Relaxed structures: Fm-3m SrF2(110) on Fd-3m ZnAl2O4(110)

2 cells of SrF2(110) on 1 of ZnAl2O4(110), with [001] along [1-10]; the film is strained by −1.3% and −1.3% in the plane and +1.1% along its normal. The learned potential PET-MAD placed the film on the substrate, for up to three pairs of terminations. DFT then relaxed up to 6 Å on each side of the interface, with the rest of the substrate held and the rest of the film rigid, and the same atoms of each slab alone.

The interface (28 Al, 36 F, 56 O, 18 Sr and 14 Zn atoms), relaxed in r2SCAN+rVV10:
152
Lattice="5.7 0 0 0 8.0611 0 0 0 51.84" pbc="T T F"
O 2.866 4.608 6.772
O 2.851 1.198 7.256
Al 2.853 3.015 7.303
Zn 2.852 5.989 8.081
O 1.526 2.832 8.529
O 4.173 2.827 8.537
O 1.37 7.19 8.526
O 4.332 7.191 8.529
Al 1.566 0.882 8.597
Al 4.135 0.881 8.602
Zn 5.697 3.913 8.661
O 0.002 0.923 9.588
Al 0.001 7.003 9.73
O 2.848 1.16 9.878
Al 2.848 3.041 9.997
O 2.85 4.896 10.034
O 0 5.151 10.036
Zn 0 1.968 11.3
O 1.558 3.135 11.341
O 4.139 3.135 11.342
Al 1.438 5.068 11.309
Al 4.261 5.068 11.308
O 1.243 6.94 11.313
O 4.456 6.94 11.314
Zn 2.85 7.971 11.38
O 2.85 4.924 12.578
O 0 5.153 12.578
Al 2.85 3.023 12.74
Al 0 7.053 12.74
O 0 0.893 12.902
O 2.85 1.122 12.902
Al 1.425 1.008 14.165
Al 4.275 1.008 14.165
O 1.587 2.908 14.165
O 4.113 2.908 14.165
Zn 0 4.03 14.165
Zn 2.85 6.046 14.165
O 1.263 7.168 14.165
O 4.437 7.168 14.165
O 0 0.893 15.428
O 2.85 1.122 15.428
Al 2.85 3.023 15.59
Al 0 7.053 15.59
O 2.85 4.924 15.752
O 0 5.153 15.752
Zn 2.85 0 17.015
Zn 0 2.015 17.015
O 1.587 3.137 17.015
O 4.113 3.137 17.015
Al 1.425 5.038 17.015
Al 4.275 5.038 17.015
O 1.263 6.939 17.015
O 4.437 6.939 17.015
O 2.85 4.924 18.278
O 0 5.153 18.278
Al 2.85 3.023 18.44
Al 0 7.053 18.44
O 0 0.893 18.602
O 2.85 1.122 18.602
Al 1.425 1.008 19.865
Al 4.275 1.008 19.865
O 1.587 2.908 19.865
O 4.113 2.908 19.865
Zn 0 4.03 19.865
Zn 2.85 6.046 19.865
O 1.263 7.168 19.865
O 4.437 7.168 19.865
O 0 0.893 21.128
O 2.85 1.122 21.128
Al 2.85 3.023 21.29
Al 0 7.053 21.29
O 2.85 4.924 21.452
O 0 5.153 21.452
Zn 2.846 7.967 22.633
Zn 0.006 1.988 22.709
O 1.571 3.149 22.713
O 4.136 3.147 22.717
Al 1.441 5.064 22.72
Al 4.261 5.065 22.719
O 1.242 6.935 22.709
O 4.457 6.939 22.724
O 2.855 4.923 24
O 0.001 5.142 23.99
O 2.847 1.16 24.116
Al 2.855 3.065 24.125
Al 0 7.002 24.281
O 0.005 0.937 24.406
Zn 5.681 3.742 25.201
Al 1.582 0.879 25.399
Al 4.118 0.899 25.377
O 1.567 2.814 25.528
O 1.357 7.194 25.465
O 4.38 7.213 25.533
O 4.139 2.784 25.571
Zn 2.834 6.018 25.867
O 2.851 1.077 26.741
Al 2.716 2.936 27.038
O 2.981 4.665 27.153
F 1.215 2.75 28.194
F 3.842 2.722 28.54
Sr 5.039 4.958 28.538
Sr 5.121 0.664 28.64
F 0.798 6.837 28.666
F 3.778 6.894 28.806
F 0.815 0.858 30.61
Sr 2.28 2.812 30.631
F 0.788 4.733 30.584
F 3.703 4.775 30.625
Sr 2.239 6.812 30.578
F 3.707 0.835 30.654
Sr 5.108 0.786 32.689
F 0.859 2.802 32.683
F 3.672 2.807 32.691
Sr 5.111 4.819 32.673
F 0.841 6.832 32.668
F 3.669 6.83 32.678
F 0.823 0.787 34.738
F 3.698 0.788 34.738
Sr 2.261 2.803 34.738
F 0.823 4.817 34.738
F 3.698 4.819 34.738
Sr 2.261 6.833 34.738
Sr 5.111 0.788 36.803
F 0.848 2.804 36.802
F 3.673 2.802 36.802
Sr 5.111 4.818 36.803
F 0.848 6.834 36.802
F 3.673 6.833 36.802
F 0.823 0.787 38.867
F 3.698 0.788 38.867
Sr 2.261 2.803 38.867
F 0.823 4.817 38.867
F 3.698 4.819 38.867
Sr 2.261 6.833 38.867
Sr 5.111 0.788 40.91
F 0.854 2.802 40.943
F 3.671 2.802 40.944
Sr 5.111 4.818 40.91
F 0.854 6.832 40.943
F 3.671 6.832 40.944
F 0.823 0.785 42.97
F 3.696 0.785 42.971
F 0.823 4.815 42.97
F 3.696 4.816 42.971
Sr 2.261 2.8 43.053
Sr 2.261 6.83 43.053
Sr 5.111 0.783 44.91
Sr 5.111 4.814 44.91
F 0.773 2.799 45.042
F 3.752 2.798 45.043
F 0.773 6.829 45.042
F 3.752 6.829 45.043

The strained slab of Fm-3m SrF2(110) alone (36 F and 18 Sr atoms), relaxed in r2SCAN+rVV10:
54
Lattice="5.7 0 0 0 8.0611 0 0 0 30.24" pbc="T T F"
F 0.775 2.804 6.879
F 3.754 2.804 6.881
F 0.775 6.835 6.878
F 3.754 6.834 6.881
Sr 5.114 0.789 7.015
Sr 5.114 4.819 7.015
Sr 2.263 2.806 8.868
Sr 2.263 6.836 8.866
F 0.827 0.79 8.951
F 3.7 0.791 8.952
F 0.828 4.821 8.951
F 3.7 4.821 8.952
Sr 5.113 0.794 11.014
F 0.855 2.808 10.982
F 3.672 2.807 10.982
Sr 5.113 4.826 11.014
F 0.854 6.839 10.982
F 3.673 6.838 10.982
F 0.824 0.793 13.057
F 3.7 0.794 13.056
Sr 2.263 2.808 13.057
F 0.824 4.823 13.057
F 3.7 4.824 13.056
Sr 2.263 6.839 13.057
Sr 5.113 0.793 15.121
F 0.85 2.809 15.121
F 3.674 2.808 15.121
Sr 5.113 4.824 15.121
F 0.85 6.84 15.121
F 3.674 6.838 15.121
F 0.824 0.793 17.186
F 3.7 0.794 17.185
Sr 2.263 2.808 17.186
F 0.824 4.823 17.186
F 3.7 4.824 17.185
Sr 2.263 6.839 17.186
Sr 5.113 0.794 19.229
Sr 5.113 4.824 19.229
F 0.856 2.808 19.262
F 3.672 2.807 19.263
F 0.856 6.838 19.262
F 3.672 6.838 19.263
F 0.825 0.79 21.289
F 3.698 0.791 21.29
F 0.825 4.821 21.289
F 3.698 4.821 21.29
Sr 2.262 2.806 21.372
Sr 2.262 6.836 21.372
Sr 5.112 0.789 23.229
Sr 5.112 4.819 23.229
F 0.774 2.804 23.361
F 3.754 2.804 23.362
F 0.774 6.835 23.361
F 3.754 6.834 23.362
